Relaxed structures: amorphous SiO2/HfO2 with an oxide layer of 75% Ce and 25% Zr

Each slab has the added oxide between SiO2 below and HfO2 above. Learned potentials melted, quenched and relaxed it. DFT then relaxed only its middle, for up to 12 steps.

A slab (Ce6Hf24O112Si24Zr2), relaxed in r2SCAN:
168
Lattice="10.5 0 0 0 10.5 0 0 0 29" pbc="T T F"
O 4.016 4.548 5.072
O 9.2 5.596 5.144
O 1.372 5.433 5.191
O 5.059 8.904 5.152
O 6.581 5.103 5.278
O 3.246 7.139 5.251
O 7.426 7.683 5.317
O 5.934 2.507 5.435
O 7.062 10.428 5.39
O 8.515 2.015 5.539
O 2.529 9.743 5.53
O 0.161 3.307 5.711
Si 5.436 4.038 5.743
Si 2.9 5.617 5.659
Si 7.759 6.128 5.726
O 0.315 0.647 5.841
Si 3.629 8.592 5.823
Si 6.535 8.962 5.818
Si 0.003 4.905 5.865
Si 7.073 1.446 5.969
Si 9.963 1.967 6.241
Si 1.467 10.311 6.614
O 2.956 5.472 7.284
O 7.894 6.068 7.337
O 0.84 8.974 7.333
O 5.168 4.098 7.358
O 10.377 5.223 7.464
O 3.792 8.636 7.459
O 6.391 8.9 7.457
O 7.075 1.338 7.588
O 2.117 0.875 7.688
O 5.305 6.587 7.818
O 9.82 1.981 7.861
Si 4.356 5.309 8.083
O 4.625 1.343 8.167
Si 5.158 8.145 8.2
Si 9.157 5.873 8.316
Si 10.343 8.749 8.622
O 9.086 9.799 8.625
Si 6.154 1.542 8.846
O 9.785 7.26 8.799
Si 3.202 1.105 8.882
Si 10.425 2.348 9.338
O 1.012 3.61 9.396
O 6.559 2.968 9.529
O 3.715 4.831 9.494
O 8.518 4.975 9.506
O 6.69 0.333 9.796
O 4.901 8.24 9.799
O 3.13 2.364 9.929
Si 8.009 9.856 9.877
O 2.954 10.358 9.878
O 0.647 1.082 10.039
Si 2.511 3.85 10.025
O 0.734 8.946 9.958
Si 7.878 3.662 10.236
O 7.523 8.347 10.168
O 9.125 2.62 10.261
Si 1.453 10.263 10.507
O 8.844 10.198 11.243
O 3.262 6.847 11.325
Si 4.511 7.897 11.344
O 2.387 4.355 11.587
O 7.4 4.011 11.716
O 3.968 9.199 12.129
O 1.534 10.16 12.116
O 5.711 7.324 12.283
Ce 7.913 8.095 12.265
Si 2.632 5.819 12.393
O 8.845 6.393 12.712
O 1.283 6.346 13.046
Si 2.872 9.954 13.043
O 0.364 1.822 13.187
O 5.847 2.412 13.194
Si 7.102 3.48 13.229
Ce 9.471 0.374 13.28
O 3.601 0.836 13.448
Ce 3.68 3.04 13.505
O 3.728 5.416 13.538
O 7.363 10.099 13.503
O 9.704 8.708 13.668
O 8.448 2.752 13.786
O 6.502 4.737 14.055
Hf 10.212 6.763 14.169
O 2.394 9.227 14.398
O 1.82 3.737 14.537
Ce 5.685 6.637 14.619
Ce 5.828 0.47 14.679
Zr 10.343 3.112 14.723
O 5.18 8.829 14.867
O 9.915 4.984 15.09
O 7.672 6.984 15.376
O 4.141 2.92 15.492
O 7.154 1.516 15.911
O 3.775 6.893 15.892
O 0.839 7.108 15.88
Hf 3.471 8.948 16.016
O 10.494 1.673 16.115
Ce 2.435 5.226 16.142
O 4.197 0.335 16.389
Hf 3.828 2.269 17.431
O 7 4.753 17.383
Hf 7.686 6.681 17.369
O 1.954 3.311 17.466
O 5.941 7.753 17.51
Hf 7.481 2.426 17.596
O 9.099 8.539 17.647
O 2.095 8.891 17.589
O 4.021 4.594 17.66
O 9.298 3.388 17.756
Hf 0.429 7.59 17.781
Zr 0.365 2.107 18.053
O 5.616 2.519 18.223
O 1.622 5.976 18.158
O 9.487 6.131 18.266
O 8.383 0.923 18.491
O 2.767 1.052 18.634
Hf 5.682 4.526 19.14
O 0.329 0.423 19.173
Hf 9.053 9.763 19.274
Hf 9.135 4.57 19.401
Hf 2.691 4.903 19.436
O 6.974 6.165 19.428
Hf 5.617 7.765 19.43
Hf 2.174 9.873 19.395
O 4.281 6.102 19.668
O 0.436 8.503 19.747
O 7.457 3.48 19.779
O 0.375 3.611 19.783
O 3.887 8.781 19.843
O 3.924 3.411 19.883
O 7.372 8.759 19.882
O 2.174 4.671 21.494
O 5.676 4.672 21.494
O 9.174 4.671 21.493
O 2.173 9.923 21.506
O 5.676 9.922 21.504
O 9.172 9.922 21.509
O 2.174 2.142 21.693
O 5.672 2.143 21.694
O 9.173 2.143 21.695
O 2.174 7.397 21.698
O 5.673 7.396 21.697
O 9.174 7.396 21.699
Hf 0.424 3.257 21.975
Hf 3.923 3.256 21.977
Hf 7.422 3.258 21.976
Hf 0.424 8.51 21.991
Hf 3.924 8.509 21.988
Hf 7.424 8.51 21.989
Hf 2.173 0.673 23.088
Hf 5.673 0.671 23.087
Hf 9.172 0.675 23.089
Hf 2.173 5.918 23.08
Hf 5.673 5.918 23.08
Hf 9.173 5.917 23.08
O 0.424 1.819 23.505
O 3.922 1.817 23.508
O 7.421 1.819 23.506
O 0.423 4.622 23.45
O 3.925 4.622 23.451
O 7.426 4.623 23.45
O 0.424 7.063 23.509
O 3.922 7.063 23.51
O 7.421 7.063 23.509
O 0.424 9.877 23.465
O 3.928 9.875 23.462
O 7.421 9.876 23.465

A slab (Ce6Hf24O112Si24Zr2), relaxed in r2SCAN:
168
Lattice="10.5 0 0 0 10.5 0 0 0 30" pbc="T T F"
O 4.233 2.712 5.536
O 6.726 3.791 5.466
O 1.91 1.123 5.925
O 9.252 4.657 5.962
O 4.84 5.424 6.129
Si 5.255 3.833 6.151
O 0.233 6.815 6.279
O 0.331 9.541 6.301
Si 3.357 1.663 6.452
Si 7.985 3.82 6.494
O 4.16 0.255 6.68
O 8.288 2.269 6.812
O 8.543 8.26 6.754
Si 10.364 5.351 6.917
Si 10.164 8.204 6.914
Si 1.011 0.326 7.027
O 1.026 4.237 7.06
O 6.202 9.382 7.153
O 4.175 7.852 7.286
Si 4.406 6.244 7.495
Si 4.647 9.438 7.533
O 10.489 1.35 7.732
O 2.946 2.609 7.733
O 5.408 3.419 7.747
Si 7.622 9.087 7.807
O 7.623 4.59 7.884
O 3.037 5.492 7.886
Si 8.918 1.454 8.05
Si 2.288 4.052 8.061
O 8.337 10.475 8.144
O 1.908 10.267 8.251
O 9.9 5.67 8.449
O 10.433 8.205 8.528
Si 6.268 4.406 8.737
O 5.475 5.844 8.704
O 4.267 9.809 9.074
O 7.386 8.302 9.192
O 8.599 2.178 9.448
Si 10.288 6.881 9.455
O 1.77 3.918 9.576
Si 2.844 10.389 9.573
O 3.074 1.31 10.237
O 6.571 3.747 10.17
O 1.056 6.588 10.436
Si 7.585 2.556 10.634
O 9.142 7.167 10.606
Si 7.696 7.869 10.697
O 2.507 9.342 10.791
O 0.245 1.238 10.96
O 6.696 1.241 10.973
Ce 1.555 2.488 11.181
O 6.681 6.812 11.399
O 7.566 9.251 11.558
O 4.129 7.471 11.72
Si 1.019 5.952 11.912
Si 3.625 8.994 11.895
O 4.963 9.929 11.913
Si 6.5 10.423 11.863
O 8.346 3.097 11.971
O 10.248 4.926 12.026
O 2.28 4.954 12.189
Si 5.396 6.684 12.372
O 4.92 5.126 12.505
Si 9.48 3.78 12.886
O 0.989 7.084 13.094
Si 3.51 4.756 13.23
O 2.805 9.096 13.32
O 6.932 0.381 13.394
O 0.103 2.7 13.425
O 3.54 3.225 13.752
O 0.172 9.524 13.831
O 5.62 7.217 13.889
Si 1.388 8.464 13.858
O 9.011 4.355 14.324
O 8.371 7.783 14.32
O 4.409 0.574 14.489
O 3.283 5.699 14.524
Si 5.996 0.729 14.667
Ce 8.865 9.6 15.012
O 6.177 2.252 15.303
O 1.757 8.363 15.459
Ce 0.146 2.828 15.6
Zr 3.962 2.616 15.653
Ce 8.698 6.124 15.742
Ce 4.864 6.406 15.737
O 6.76 10.373 15.836
O 2.102 1.766 15.884
O 6.796 5.549 15.96
Ce 3.129 9.92 16.053
O 9.131 1.39 16.217
O 4.31 4.313 16.679
O 10.04 4.534 16.749
O 9.378 8.207 16.698
O 4.367 8.288 16.772
O 4.513 1.038 16.953
Hf 7.123 1.554 17.082
O 7.904 0.106 18.28
O 8.377 2.793 18.404
O 8.434 6.206 18.362
O 2.94 9.869 18.396
O 5.892 2.535 18.488
O 3.175 6.308 18.524
O 5.659 6.378 18.502
O 0.426 2.731 18.579
O 0.438 6.305 18.627
O 0.136 9.855 18.637
O 3.252 2.798 18.671
Hf 9.709 7.928 18.669
Zr 4.302 4.601 18.801
Hf 9.697 4.557 18.819
O 5.488 9.811 18.823
Hf 4.37 8.066 18.874
Hf 4.309 1.033 18.993
Hf 9.631 1.127 18.965
O 8.136 8.209 19.92
Hf 7.029 6.341 19.98
Hf 1.805 2.814 20.123
Hf 7.081 2.855 20.147
Hf 1.814 6.334 20.109
Hf 1.664 9.799 20.085
Hf 7.001 9.92 20.105
O 8.195 4.585 20.267
O 2.904 8.125 20.298
O 2.853 0.992 20.408
O 5.663 4.532 20.433
O 2.91 4.591 20.35
O 8.253 1.139 20.49
O 0.405 4.533 20.516
O 0.383 8.063 20.518
O 0.39 1.078 20.578
O 5.66 1.144 20.597
O 5.681 7.982 20.559
O 1.551 2.828 22.221
O 6.801 2.831 22.22
O 1.548 6.318 22.222
O 6.8 6.321 22.222
O 1.547 9.819 22.218
O 6.797 9.824 22.217
O 4.273 2.821 22.421
O 9.522 2.822 22.415
O 4.271 6.319 22.422
O 9.521 6.321 22.418
O 4.269 9.817 22.415
O 9.52 9.822 22.409
Hf 0.134 1.072 22.701
Hf 5.382 1.069 22.703
Hf 0.137 4.572 22.705
Hf 5.388 4.571 22.709
Hf 0.134 8.071 22.701
Hf 5.383 8.069 22.705
Hf 2.799 2.818 23.808
Hf 8.049 2.82 23.805
Hf 2.797 6.316 23.81
Hf 8.049 6.321 23.807
Hf 2.796 9.815 23.806
Hf 8.048 9.821 23.801
O 1.5 1.072 24.175
O 3.941 1.063 24.228
O 6.752 1.075 24.174
O 9.193 1.069 24.226
O 1.504 4.571 24.183
O 3.947 4.567 24.234
O 6.755 4.574 24.184
O 9.196 4.569 24.228
O 1.5 8.068 24.177
O 3.942 8.068 24.233
O 6.752 8.075 24.176
O 9.193 8.074 24.227

A slab (Ce6Hf24O112Si24Zr2), relaxed in r2SCAN:
168
Lattice="10.5 0 0 0 10.5 0 0 0 30" pbc="T T F"
O 2.177 1.953 5.373
O 4.917 3.121 5.635
O 10.025 1.533 5.791
O 7.594 2.522 5.887
O 1.139 9.95 5.893
O 7.888 10.375 6.02
Si 3.613 2.255 6.146
Si 1.027 1.058 6.151
O 4.228 0.771 6.32
Si 8.544 1.323 6.436
O 7.317 7.693 6.417
Si 6.32 3.353 6.472
O 6.665 4.953 6.479
O 0.892 7.412 6.632
O 9.104 5.886 6.753
O 3.289 8.769 6.771
Si 1.653 8.799 6.94
O 0.946 4.78 6.974
Si 7.343 9.203 7.02
Si 7.544 6.204 7.06
Si 0.102 6.146 7.281
Si 4.272 9.977 7.289
O 3.107 3.1 7.446
O 5.803 9.532 7.412
O 1.308 1.248 7.757
O 6.145 2.661 7.95
Si 2.081 4.221 7.981
O 8.712 1.345 8.08
O 3.034 5.487 8.337
O 8.376 9.32 8.3
O 1.35 9.315 8.482
O 7.179 6.339 8.638
O 3.615 0.023 8.674
Si 2.012 0.276 8.868
O 10.498 6.438 8.861
Si 8.544 0.18 9.204
O 5.141 4.416 9.319
O 1.463 3.603 9.351
Si 6.061 3.132 9.483
Si 4.05 5.528 9.628
O 4.86 6.954 9.753
O 7.073 0.316 9.883
O 7.555 3.41 10.017
Si 6.489 6.822 10.049
O 1.835 1.044 10.271
O 9.617 0.154 10.388
Si 10.204 6.374 10.426
O 5.455 2.115 10.598
Si 1.303 2.598 10.607
O 9.412 5.01 10.635
O 6.911 8.179 10.842
O 10.242 2.483 10.988
O 9.333 7.579 11.012
O 3.522 5.201 11.104
O 6.829 5.63 11.079
Si 6.424 0.941 11.224
Si 7.992 4.49 11.153
O 1.116 6.344 11.198
Si 9.455 1.216 11.633
O 2.169 3.113 11.857
Ce 3.722 9.068 11.91
O 7.824 1.474 11.999
Si 8.143 8.131 12.005
O 5.572 0.072 12.251
Si 3.058 4.352 12.406
O 8.156 4.005 12.666
O 8.709 9.471 12.654
Si 1.243 6.572 12.823
O 4.717 7.78 13.048
O 1.8 8.084 12.983
O 10.02 1.097 13.129
O 3.097 10.433 13.119
O 7.644 7.17 13.224
O 4.24 3.762 13.32
O 2.228 5.381 13.335
O 10.318 6.432 13.542
Ce 0.159 9.492 14.149
O 6.186 5.249 14.217
Zr 8.168 1.56 14.27
Ce 8.581 5.388 14.34
O 6.204 2.529 14.524
Si 5.321 3.94 14.554
Ce 4.595 0.694 14.691
Ce 5.801 7.429 14.881
O 6.988 0.002 15.103
O 3.058 2.004 15.065
O 8.896 3.212 15.11
O 9.279 8.634 15.435
O 1.642 9.825 15.507
O 9.482 0.757 15.626
O 4.476 9.279 15.605
O 7.568 6.533 15.948
O 4.099 6.779 16.037
O 4.821 4.056 16.128
O 1.286 7.129 16.163
Hf 2.75 8.479 16.427
Zr 8.298 9.818 16.595
Ce 2.64 2.876 16.926
O 0.49 4.183 16.899
Hf 9.616 2.675 17.02
O 4.678 1.62 17.233
O 0.884 1.624 17.256
O 7.748 1.571 17.33
O 8.126 4.151 17.399
Hf 6.288 3.067 17.496
Hf 1.056 5.968 17.733
Hf 7.695 6.142 17.926
O 2.794 4.763 18.027
Hf 4.403 6.003 18.013
O 5.879 7.402 17.963
O 8.083 8.334 18.029
O 2.744 7.39 18.139
O 9.703 6.513 18.204
O 2.707 10.042 18.284
O 5.982 4.838 18.426
O 9.567 10.277 18.385
O 6.245 10.256 18.663
Hf 0.9 0.725 19.066
Hf 4.4 0.664 19.085
O 2.671 2.04 19.223
O 9.642 2.234 19.205
Hf 7.924 0.785 19.313
O 6.184 2.266 19.347
Hf 9.532 8.206 19.595
Hf 6.285 8.41 19.706
O 4.311 6.64 19.95
O 1.028 6.685 19.894
Hf 2.617 8.337 19.866
O 0.814 9.316 19.926
O 7.786 6.759 19.957
O 4.413 9.31 20.08
O 8.01 9.444 20.338
O 0.915 4.024 20.812
O 7.919 4.092 20.819
O 4.389 4.008 20.864
O 4.398 1.442 21.032
O 0.878 1.451 21.027
O 7.928 1.621 21.132
Hf 2.65 3.035 21.231
Hf 6.162 3.121 21.308
Hf 9.656 3.092 21.265
O 2.635 7.498 21.674
O 6.137 7.497 21.669
O 9.65 7.494 21.673
Hf 0.907 5.96 21.873
Hf 4.407 5.964 21.871
Hf 7.912 5.961 21.871
O 6.146 10.07 22.339
O 2.656 4.975 22.37
O 6.157 4.978 22.368
O 9.656 4.971 22.378
O 2.64 10.068 22.351
O 9.64 10.064 22.354
Hf 0.886 0.667 22.898
Hf 4.387 0.669 22.888
Hf 7.888 0.669 22.9
O 2.646 2.005 23.053
O 6.144 2.005 23.055
O 9.647 2.001 23.071
Hf 2.643 8.4 23.48
Hf 6.144 8.405 23.474
Hf 9.646 8.397 23.481
O 0.897 7.146 23.618
O 4.396 7.15 23.612
O 7.897 7.152 23.609
O 0.892 9.587 24.2
O 4.399 9.591 24.191
O 7.886 9.59 24.2

A slab (Ce6Hf24O112Si24Zr2), relaxed in r2SCAN:
168
Lattice="10.5 0 0 0 10.5 0 0 0 29" pbc="T T F"
O 4.544 0.043 5.236
O 7.251 0.693 5.152
O 0.292 7.362 5.183
O 1.915 9.595 5.308
O 9.718 9.804 5.268
O 3.735 7.748 5.377
O 5.562 2.706 5.626
O 0.119 4.393 5.6
Si 5.759 1.071 5.789
Si 0.486 8.895 5.752
Si 3.477 9.357 5.758
Si 8.717 0.44 5.884
O 9.642 1.796 5.882
O 4.323 5.068 5.882
Si 0.344 5.976 6.079
Si 3.5 6.407 6.339
Si 5.507 4.121 6.498
Si 10.071 3.192 6.595
O 6.832 5.11 6.629
O 1.92 6.02 6.557
O 9.479 6.137 7.009
O 5.866 0.78 7.385
O 8.721 3.647 7.359
O 0.529 8.757 7.386
O 3.595 9.379 7.386
O 8.28 10.356 7.355
Si 8.234 5.179 7.496
O 0.654 3.058 7.811
O 4.152 6.838 7.766
O 6.113 8.684 7.772
O 5.189 3.599 8.006
Si 6.819 10.139 8.039
Si 4.563 8.34 8.19
O 0.574 0.648 8.382
Si 0.458 9.596 8.758
O 7.796 5.817 8.926
Si 0.436 2.07 9.074
Si 4.864 3.382 9.552
O 9.639 9.239 9.562
O 6.824 10.456 9.634
O 9.425 2.056 9.675
O 1.671 9.082 9.718
O 4.279 8.66 9.751
O 4.991 1.811 9.916
O 3.439 3.861 10.12
O 1.481 2.247 10.271
Si 8.341 6.39 10.341
O 5.93 4.225 10.387
O 9.876 6.062 10.556
Si 6.138 0.992 10.686
O 7.892 7.922 10.726
Si 2.936 8.841 10.678
Si 9.041 9.048 11.033
Si 8.892 1.644 11.148
Si 2.264 3.392 11.117
O 7.303 2.07 11.21
O 8.748 0.066 11.545
O 1.367 4.651 11.457
O 7.723 5.467 11.591
O 2.894 7.488 11.605
Si 6.16 5.03 11.744
O 5.35 6.426 11.703
O 3.05 10.056 11.742
O 5.649 0.447 12.106
O 9.703 2.471 12.224
O 9.978 8.486 12.217
Ce 9.975 4.712 12.327
O 2.666 2.779 12.599
Si 4.063 6.917 12.568
O 5.966 4.166 13.09
O 3.664 5.623 13.435
O 4.615 8.161 13.534
Ce 3.893 0.129 13.584
Si 9.631 8.017 13.736
Ce 6.785 1.997 13.823
O 9.748 6.39 13.759
O 8.432 3.789 14.043
O 4.763 2.096 14.132
Si 1.962 2.795 14.09
O 8.081 8.291 14.151
O 0.779 3.925 14.266
O 1.787 1.204 14.353
O 6.09 10.42 14.568
O 0.069 8.883 14.727
Zr 6.223 8.444 14.764
Ce 4.715 4.593 15.042
O 6.314 6.265 15.339
O 2.829 3.358 15.404
Ce 8.238 5.1 15.525
O 2.892 9.576 15.506
Hf 0.934 10.377 15.716
O 6.531 3.187 15.784
O 2.991 6.101 15.784
O 10.08 1.3 16.042
Hf 1.355 5.04 15.997
O 10.131 6.045 16.217
O 5.466 8.626 16.646
Ce 3.179 7.91 16.997
O 0.953 8.967 17.346
O 8.48 3.626 17.456
O 1.248 3.655 17.489
O 4.603 3.774 17.503
O 1.55 0.995 17.61
O 8.353 8.724 17.645
O 4.793 1.207 17.678
O 8.15 6.214 17.722
O 8.113 1.127 17.813
Hf 9.96 2.207 17.802
Hf 6.511 2.469 17.766
O 1.422 6.348 17.795
O 4.801 6.481 17.818
Hf 10.02 7.491 17.915
Hf 3.077 2.405 17.96
Zr 6.574 7.533 18.029
O 3.201 9.175 18.86
O 6.543 3.829 19.221
Hf 8.354 4.841 19.241
Hf 4.687 5.063 19.22
Hf 1.313 10.13 19.159
Hf 8.297 10.149 19.173
Hf 1.321 4.971 19.292
O 6.419 9.104 19.305
Hf 4.831 10.417 19.266
O 2.98 3.73 19.438
O 10.077 3.76 19.425
O 10.103 8.992 19.444
O 10.105 1.005 19.506
O 10.002 6.314 19.613
O 3.061 1.111 19.677
O 6.485 1.128 19.698
O 6.524 6.311 19.728
O 3.034 6.22 19.783
O 1.288 5.162 21.341
O 4.787 5.16 21.34
O 8.284 5.162 21.343
O 1.289 10.413 21.339
O 4.786 10.409 21.34
O 8.284 10.412 21.337
O 1.288 2.439 21.534
O 4.786 2.436 21.535
O 8.286 2.438 21.534
O 1.286 7.687 21.533
O 4.786 7.684 21.534
O 8.285 7.687 21.534
Hf 3.036 1.322 21.826
Hf 6.536 1.322 21.825
Hf 10.036 1.325 21.821
Hf 3.035 6.571 21.823
Hf 6.535 6.571 21.825
Hf 10.035 6.573 21.826
Hf 1.288 3.907 22.925
Hf 4.787 3.906 22.923
Hf 8.286 3.907 22.925
Hf 1.287 9.157 22.921
Hf 4.787 9.155 22.924
Hf 8.286 9.158 22.921
O 10.036 2.759 23.349
O 3.037 5.198 23.296
O 6.534 5.198 23.297
O 10.036 5.201 23.298
O 3.035 8.007 23.348
O 10.036 8.01 23.349
O 3.035 10.448 23.297
O 6.537 10.448 23.296
O 10.035 10.45 23.291
O 3.036 2.757 23.352
O 6.537 2.757 23.351
O 6.536 8.007 23.35

A slab (Ce6Hf24O112Si24Zr2), relaxed in r2SCAN:
168
Lattice="10.5 0 0 0 10.5 0 0 0 29" pbc="T T F"
O 6.674 5.241 5.047
O 9.338 4.465 5.188
O 5.724 2.921 5.291
O 8.583 6.984 5.277
O 5.652 0.36 5.421
O 3.814 4.537 5.502
O 0.122 8.522 5.519
O 7.84 9.416 5.515
O 0.932 2.723 5.564
Si 5.435 4.437 5.746
Si 8.158 5.497 5.677
O 5.369 8.294 5.667
O 1.144 0.239 5.762
O 3.397 1.702 5.854
O 3.029 6.829 5.883
Si 9.041 8.372 5.933
Si 5.002 1.686 6.037
Si 0.051 3.935 6.142
Si 6.322 9.556 6.081
Si 1.845 1.586 6.264
O 1.177 5.092 6.364
O 2.973 9.179 6.408
Si 1.333 9.261 6.365
Si 2.759 5.348 6.465
Si 4.019 7.942 6.499
O 5.596 4.886 7.308
O 8.157 5.403 7.304
O 9.838 3.473 7.536
O 5.412 1.902 7.582
O 8.956 8.503 7.555
O 6.14 9.698 7.699
O 1.737 1.59 7.884
O 4.577 7.365 7.936
O 0.969 8.95 7.922
O 3.217 5.222 8.048
Si 8.679 4.283 8.355
Si 4.744 5.787 8.361
O 9.903 0.354 8.617
Si 9.995 9.21 8.567
O 7.448 3.324 8.813
Si 6.129 2.38 8.966
Si 0.817 1.157 9.144
Si 5.921 9.988 9.271
O 4.333 9.813 9.593
O 6.483 0.966 9.662
O 9.424 4.743 9.696
O 5.511 5.849 9.733
O 1.743 0.084 9.987
O 0.542 2.539 9.956
O 5.076 3.089 10.004
O 9.54 8.52 9.973
O 6.874 9.045 10.16
Si 2.952 9.551 10.425
O 2.504 7.982 10.527
Si 0.032 3.961 10.615
O 1.119 5.125 10.937
Si 8.176 8.417 10.886
O 7.593 6.888 11.135
Si 6.129 6.184 11.206
Si 4.955 3.696 11.506
O 3.636 4.603 11.74
Zr 2.521 6.297 11.733
O 6.231 4.675 11.822
O 9.8 3.436 11.947
O 4.888 7.009 11.912
O 3.35 9.98 11.971
O 8.623 9.133 12.266
O 4.793 2.606 12.713
O 0.944 10.102 13.048
O 7.936 1.905 13.197
Si 9.034 3.096 13.306
O 2.498 7.895 13.338
Si 2.447 9.561 13.254
O 6.062 9.894 13.31
O 1.941 5.396 13.632
O 8.196 4.423 13.729
O 6.84 7.001 13.806
Ce 5.125 8.088 13.828
Hf 9.784 9.415 13.831
Ce 6.061 1.284 13.941
O 9.621 7.441 14.217
O 10.127 2.781 14.461
Ce 3.309 3.986 14.482
O 3.298 10.062 14.563
Hf 8.249 5.997 14.748
O 4.345 6.085 14.966
O 9.123 0.151 15.204
Ce 1.081 6.834 15.292
O 5.309 2.924 15.438
O 0.841 9.039 15.438
O 2.211 2.418 15.465
O 9.981 5.387 15.689
O 6.741 0.095 16.245
O 6.137 8.036 16.178
O 2.121 5.041 16.267
Ce 1.907 0.175 16.397
Si 8.232 0.728 16.397
Ce 0.301 3.372 16.373
O 8.117 2.342 16.473
O 7.072 5.264 16.457
Zr 5.178 6.337 16.706
Hf 6.399 3.23 17.032
O 0.376 1.338 17.531
O 1.024 7.082 17.585
O 3.483 0.317 17.72
O 4.506 4.559 17.664
Hf 7.176 8.931 17.654
O 8.593 0.028 17.843
O 3.763 7.264 17.86
O 8.808 7.611 17.877
O 9.394 4.334 17.985
Hf 2.33 5.696 18.273
Hf 8.019 5.746 18.379
O 5.668 2.085 18.485
O 1.524 3.819 18.543
O 6.358 7.03 18.589
O 6.757 4.295 18.993
O 0.864 9.494 18.972
O 5.895 9.51 19.038
Hf 10.015 0.434 19.326
Hf 4.519 0.572 19.33
Hf 10.434 7.766 19.329
Hf 4.89 3.898 19.572
Hf 4.732 7.758 19.592
Hf 10.442 4.168 19.668
O 1.067 6.03 19.828
O 9.503 2.334 20.006
O 3.892 5.757 19.979
O 3.72 2.326 20.082
O 9.035 5.867 20.067
O 3.624 9.324 20.092
O 9.041 9.271 20.053
O 5.002 0.571 21.692
O 10.253 0.58 21.697
O 4.996 4.075 21.687
O 10.247 4.089 21.694
O 5.003 7.57 21.695
O 10.255 7.594 21.704
O 2.472 0.578 21.889
O 7.722 0.579 21.893
O 2.466 4.078 21.88
O 7.719 4.084 21.887
O 2.473 7.58 21.892
O 7.725 7.583 21.899
Hf 3.583 2.329 22.169
Hf 8.832 2.333 22.174
Hf 3.587 5.827 22.17
Hf 8.837 5.833 22.183
Hf 3.588 9.328 22.176
Hf 8.841 9.333 22.188
Hf 0.999 0.582 23.282
Hf 6.248 0.576 23.28
Hf 0.999 4.081 23.277
Hf 6.244 4.077 23.275
Hf 1.004 7.583 23.287
Hf 6.25 7.575 23.284
O 4.947 2.328 23.646
O 10.198 2.34 23.648
O 4.951 5.82 23.649
O 2.142 2.332 23.699
O 7.389 2.329 23.699
O 2.148 5.827 23.698
O 7.394 5.826 23.708
O 10.206 5.837 23.657
O 2.148 9.333 23.704
O 4.953 9.324 23.653
O 7.394 9.329 23.71
O 10.204 9.341 23.668
